Relaxed surfaces of PtAu2Pd6Cd9 (Cmmm)

Miller indices refer to the conventional cell with roughly a = 12.9 Å, b = 4.3 Å, c = 11.0 Å. A slab's termination, or an adsorbate's site, needn't be the most stable one. Unless it was free, the lattice is the bulk crystal's, which may come from another functional.

A (313) slab with H added as an adsorbate (6 Au, 27 Cd, 1 H, 18 Pd and 3 Pt atoms), relaxed in RPBE with the first 36 atoms held:
55
Lattice="9.3311 0 0 0.0001 14.802 0 0 0 19.3548" pbc="T T F"
Cd 1.546 3.474 5.752
Cd 7.762 3.498 5.833
Au 3.069 6.017 5.752
Au 6.236 6.038 5.772
Cd 4.66 3.464 5.926
Cd 1.526 8.548 5.916
Cd 7.807 8.528 5.908
Cd 4.665 8.589 5.915
Pt 0.018 6.008 6.005
Cd 1.547 13.436 5.986
Cd 4.67 13.427 5.977
Cd 7.775 13.442 5.966
Pd 3.092 10.963 6.139
Pd 6.248 10.958 6.144
Pd 3.104 1.059 6.243
Pd 9.321 10.971 6.152
Pd 6.228 1.057 6.272
Pd 9.319 1.073 6.268
Au 9.324 3.923 8.32
Cd 1.562 6.438 8.305
Cd 4.68 6.385 8.276
Cd 7.759 6.411 8.299
Pt 6.221 3.921 8.427
Pd 3.128 8.864 8.41
Pd 6.217 8.872 8.41
Pd 9.319 8.878 8.425
Cd 1.555 11.323 8.427
Cd 4.666 11.32 8.412
Cd 7.775 11.325 8.443
Pd 3.122 13.767 8.43
Pd 6.224 13.773 8.444
Pd 9.313 13.781 8.444
Cd 1.549 1.405 8.55
Au 3.117 3.92 8.535
Cd 4.682 1.432 8.555
Cd 7.762 1.458 8.579
Pd 0.007 6.812 10.609
Pd 3.119 6.798 10.59
Pd 6.215 6.816 10.585
Pd 0.02 11.685 10.717
Pd 3.12 11.684 10.704
Pd 6.192 11.692 10.71
Pt 3.098 1.936 10.929
Cd 7.78 4.426 10.95
Cd 1.565 9.226 10.883
Cd 4.665 9.219 10.902
Cd 7.772 9.234 10.887
Cd 1.578 14.097 10.921
Cd 4.64 14.118 10.927
Cd 7.777 14.054 10.934
Au 0.003 1.863 11.096
Au 6.239 1.855 11.066
Cd 1.554 4.426 11.137
Cd 4.686 4.413 11.057
H 3.134 1.636 12.48

A (313) slab with H added as an adsorbate (6 Au, 27 Cd, 1 H, 18 Pd and 3 Pt atoms), relaxed in RPBE with the first 36 atoms held:
55
Lattice="9.3311 0 0 0.0001 14.802 0 0 0 19.3548" pbc="T T F"
Cd 1.546 3.474 5.752
Cd 7.762 3.498 5.833
Au 3.069 6.017 5.752
Au 6.236 6.038 5.772
Cd 4.66 3.464 5.926
Cd 1.526 8.548 5.916
Cd 7.807 8.528 5.908
Cd 4.665 8.589 5.915
Pt 0.018 6.008 6.005
Cd 1.547 13.436 5.986
Cd 4.67 13.427 5.977
Cd 7.775 13.442 5.966
Pd 3.092 10.963 6.139
Pd 6.248 10.958 6.144
Pd 3.104 1.059 6.243
Pd 9.321 10.971 6.152
Pd 6.228 1.057 6.272
Pd 9.319 1.073 6.268
Au 9.324 3.923 8.32
Cd 1.562 6.438 8.305
Cd 4.68 6.385 8.276
Cd 7.759 6.411 8.299
Pt 6.221 3.921 8.427
Pd 3.128 8.864 8.41
Pd 6.217 8.872 8.41
Pd 9.319 8.878 8.425
Cd 1.555 11.323 8.427
Cd 4.666 11.32 8.412
Cd 7.775 11.325 8.443
Pd 3.122 13.767 8.43
Pd 6.224 13.773 8.444
Pd 9.313 13.781 8.444
Cd 1.549 1.405 8.55
Au 3.117 3.92 8.535
Cd 4.682 1.432 8.555
Cd 7.762 1.458 8.579
Pd 0.015 6.779 10.609
Pd 3.121 6.766 10.586
Pd 6.217 6.788 10.584
Pd 0.027 11.631 10.715
Pd 3.115 11.621 10.705
Pd 6.194 11.628 10.714
Pt 3.067 1.823 10.945
Cd 7.793 4.411 10.942
Cd 1.566 9.181 10.884
Cd 4.665 9.178 10.906
Cd 7.777 9.192 10.887
Cd 1.581 14.042 10.928
Cd 4.644 14.025 10.901
Cd 7.786 13.973 10.931
Cd 4.695 4.381 11.004
Au 0.08 1.82 11.115
Cd 1.571 4.386 11.131
Au 6.436 1.782 11.208
H 4.553 1.771 11.767

A (313) slab with S added as an adsorbate (6 Au, 27 Cd, 18 Pd, 3 Pt and 1 S atoms), relaxed in RPBE with the first 36 atoms held:
55
Lattice="9.3311 0 0 0.0001 14.802 0 0 0 19.3548" pbc="T T F"
Cd 1.546 3.474 5.752
Cd 7.762 3.498 5.833
Au 3.069 6.017 5.752
Au 6.236 6.038 5.772
Cd 4.66 3.464 5.926
Cd 1.526 8.548 5.916
Cd 7.807 8.528 5.908
Cd 4.665 8.589 5.915
Pt 0.018 6.008 6.005
Cd 1.547 13.436 5.986
Cd 4.67 13.427 5.977
Cd 7.775 13.442 5.966
Pd 3.092 10.963 6.139
Pd 6.248 10.958 6.144
Pd 3.104 1.059 6.243
Pd 9.321 10.971 6.152
Pd 6.228 1.057 6.272
Pd 9.319 1.073 6.268
Au 9.324 3.923 8.32
Cd 1.562 6.438 8.305
Cd 4.68 6.385 8.276
Cd 7.759 6.411 8.299
Pt 6.221 3.921 8.427
Pd 3.128 8.864 8.41
Pd 6.217 8.872 8.41
Pd 9.319 8.878 8.425
Cd 1.555 11.323 8.427
Cd 4.666 11.32 8.412
Cd 7.775 11.325 8.443
Pd 3.122 13.767 8.43
Pd 6.224 13.773 8.444
Pd 9.313 13.781 8.444
Cd 1.549 1.405 8.55
Au 3.117 3.92 8.535
Cd 4.682 1.432 8.555
Cd 7.762 1.458 8.579
Pd 3.14 6.751 10.571
Pd 6.202 6.777 10.58
Pd 9.313 6.783 10.595
Pd 3.112 11.55 10.708
Pd 0.023 11.576 10.722
Pd 6.192 11.556 10.712
Cd 7.744 4.399 10.893
Cd 1.561 9.143 10.885
Cd 4.661 9.145 10.915
Cd 7.769 9.168 10.891
Cd 4.654 13.911 10.93
Cd 7.757 13.894 10.929
Cd 1.568 13.959 10.885
Pt 3.284 1.587 10.97
Au 6.101 1.655 11.049
Cd 4.688 4.329 10.984
Cd 1.541 4.574 11.296
Au 8.772 1.724 11.556
S 1.615 2.251 12.431

A (313) slab with S added as an adsorbate (6 Au, 27 Cd, 18 Pd, 3 Pt and 1 S atoms), relaxed in RPBE with the first 36 atoms held:
55
Lattice="9.3311 0 0 0.0001 14.802 0 0 0 19.3548" pbc="T T F"
Cd 1.546 3.474 5.752
Cd 7.762 3.498 5.833
Au 3.069 6.017 5.752
Au 6.236 6.038 5.772
Cd 4.66 3.464 5.926
Cd 1.526 8.548 5.916
Cd 7.807 8.528 5.908
Cd 4.665 8.589 5.915
Pt 0.018 6.008 6.005
Cd 1.547 13.436 5.986
Cd 4.67 13.427 5.977
Cd 7.775 13.442 5.966
Pd 3.092 10.963 6.139
Pd 6.248 10.958 6.144
Pd 3.104 1.059 6.243
Pd 9.321 10.971 6.152
Pd 6.228 1.057 6.272
Pd 9.319 1.073 6.268
Au 9.324 3.923 8.32
Cd 1.562 6.438 8.305
Cd 4.68 6.385 8.276
Cd 7.759 6.411 8.299
Pt 6.221 3.921 8.427
Pd 3.128 8.864 8.41
Pd 6.217 8.872 8.41
Pd 9.319 8.878 8.425
Cd 1.555 11.323 8.427
Cd 4.666 11.32 8.412
Cd 7.775 11.325 8.443
Pd 3.122 13.767 8.43
Pd 6.224 13.773 8.444
Pd 9.313 13.781 8.444
Cd 1.549 1.405 8.55
Au 3.117 3.92 8.535
Cd 4.682 1.432 8.555
Cd 7.762 1.458 8.579
Pd 0.012 6.739 10.605
Pd 6.222 6.769 10.645
Pd 3.097 6.749 10.65
Pd 0.024 11.581 10.718
Pd 3.128 11.599 10.703
Pd 6.188 11.609 10.71
Pt 3 1.666 10.864
Cd 7.801 4.317 10.883
Cd 1.564 9.165 10.878
Cd 4.668 9.2 10.883
Cd 7.774 9.172 10.885
Cd 4.649 14.045 10.941
Cd 7.803 13.909 10.959
Cd 1.57 13.959 10.95
Cd 4.697 3.897 11.078
Cd 1.532 4.271 11.057
Au 6.416 1.635 11.15
Au 0.058 1.711 11.153
S 4.662 6.108 12.324

A (313) slab with S added as an adsorbate (6 Au, 27 Cd, 18 Pd, 3 Pt and 1 S atoms), relaxed in RPBE with the first 36 atoms held:
55
Lattice="9.3311 0 0 0.0001 14.802 0 0 0 19.3548" pbc="T T F"
Cd 1.546 3.474 5.752
Cd 7.762 3.498 5.833
Au 3.069 6.017 5.752
Au 6.236 6.038 5.772
Cd 4.66 3.464 5.926
Cd 1.526 8.548 5.916
Cd 7.807 8.528 5.908
Cd 4.665 8.589 5.915
Pt 0.018 6.008 6.005
Cd 1.547 13.436 5.986
Cd 4.67 13.427 5.977
Cd 7.775 13.442 5.966
Pd 3.092 10.963 6.139
Pd 6.248 10.958 6.144
Pd 3.104 1.059 6.243
Pd 9.321 10.971 6.152
Pd 6.228 1.057 6.272
Pd 9.319 1.073 6.268
Au 9.324 3.923 8.32
Cd 1.562 6.438 8.305
Cd 4.68 6.385 8.276
Cd 7.759 6.411 8.299
Pt 6.221 3.921 8.427
Pd 3.128 8.864 8.41
Pd 6.217 8.872 8.41
Pd 9.319 8.878 8.425
Cd 1.555 11.323 8.427
Cd 4.666 11.32 8.412
Cd 7.775 11.325 8.443
Pd 3.122 13.767 8.43
Pd 6.224 13.773 8.444
Pd 9.313 13.781 8.444
Cd 1.549 1.405 8.55
Au 3.117 3.92 8.535
Cd 4.682 1.432 8.555
Cd 7.762 1.458 8.579
Pd 0.009 6.774 10.608
Pd 3.122 6.774 10.587
Pd 6.213 6.785 10.582
Pd 0.034 11.579 10.71
Pd 3.117 11.581 10.705
Pd 6.181 11.586 10.704
Pt 3.108 1.889 10.818
Cd 7.778 4.391 10.86
Cd 1.564 9.162 10.894
Cd 4.665 9.159 10.913
Cd 7.773 9.18 10.891
Cd 1.604 13.996 10.874
Cd 4.61 14.002 10.884
Cd 4.671 4.402 11.033
Cd 7.779 13.879 10.995
Cd 1.583 4.422 11.118
Au 0.461 1.808 11.435
Au 5.774 1.79 11.404
S 7.779 1.162 12.568

A (313) slab (6 Au, 27 Cd, 18 Pd and 3 Pt atoms), relaxed in RPBE with the first 36 atoms held:
54
Lattice="9.3311 0 0 0.0001 14.802 0 0 0 19.3548" pbc="T T F"
Cd 1.546 3.474 5.752
Cd 7.762 3.498 5.833
Au 3.069 6.017 5.752
Au 6.236 6.038 5.772
Cd 4.66 3.464 5.926
Cd 1.526 8.548 5.916
Cd 7.807 8.528 5.908
Cd 4.665 8.589 5.915
Pt 0.018 6.008 6.005
Cd 1.547 13.436 5.986
Cd 4.67 13.427 5.977
Cd 7.775 13.442 5.966
Pd 3.092 10.963 6.139
Pd 6.248 10.958 6.144
Pd 3.104 1.059 6.243
Pd 9.321 10.971 6.152
Pd 6.228 1.057 6.272
Pd 9.319 1.073 6.268
Au 9.324 3.923 8.32
Cd 1.562 6.438 8.305
Cd 4.68 6.385 8.276
Cd 7.759 6.411 8.299
Pt 6.221 3.921 8.427
Pd 3.128 8.864 8.41
Pd 6.217 8.872 8.41
Pd 9.319 8.878 8.425
Cd 1.555 11.323 8.427
Cd 4.666 11.32 8.412
Cd 7.775 11.325 8.443
Pd 3.122 13.767 8.43
Pd 6.224 13.773 8.444
Pd 9.313 13.781 8.444
Cd 1.549 1.405 8.55
Au 3.117 3.92 8.535
Cd 4.682 1.432 8.555
Cd 7.762 1.458 8.579
Pd 0.004 6.758 10.61
Pd 3.121 6.751 10.586
Pd 6.216 6.757 10.588
Pd 3.12 11.634 10.703
Pd 0.015 11.651 10.716
Pd 6.2 11.659 10.711
Pt 3.11 1.816 10.856
Cd 7.778 4.356 10.946
Cd 1.561 9.18 10.875
Cd 4.669 9.173 10.896
Cd 7.771 9.186 10.882
Cd 7.779 14.04 10.927
Cd 1.585 14.06 10.931
Cd 4.631 14.074 10.938
Au 0.069 1.813 11.09
Au 6.17 1.793 11.075
Cd 4.671 4.343 11.05
Cd 1.562 4.352 11.109
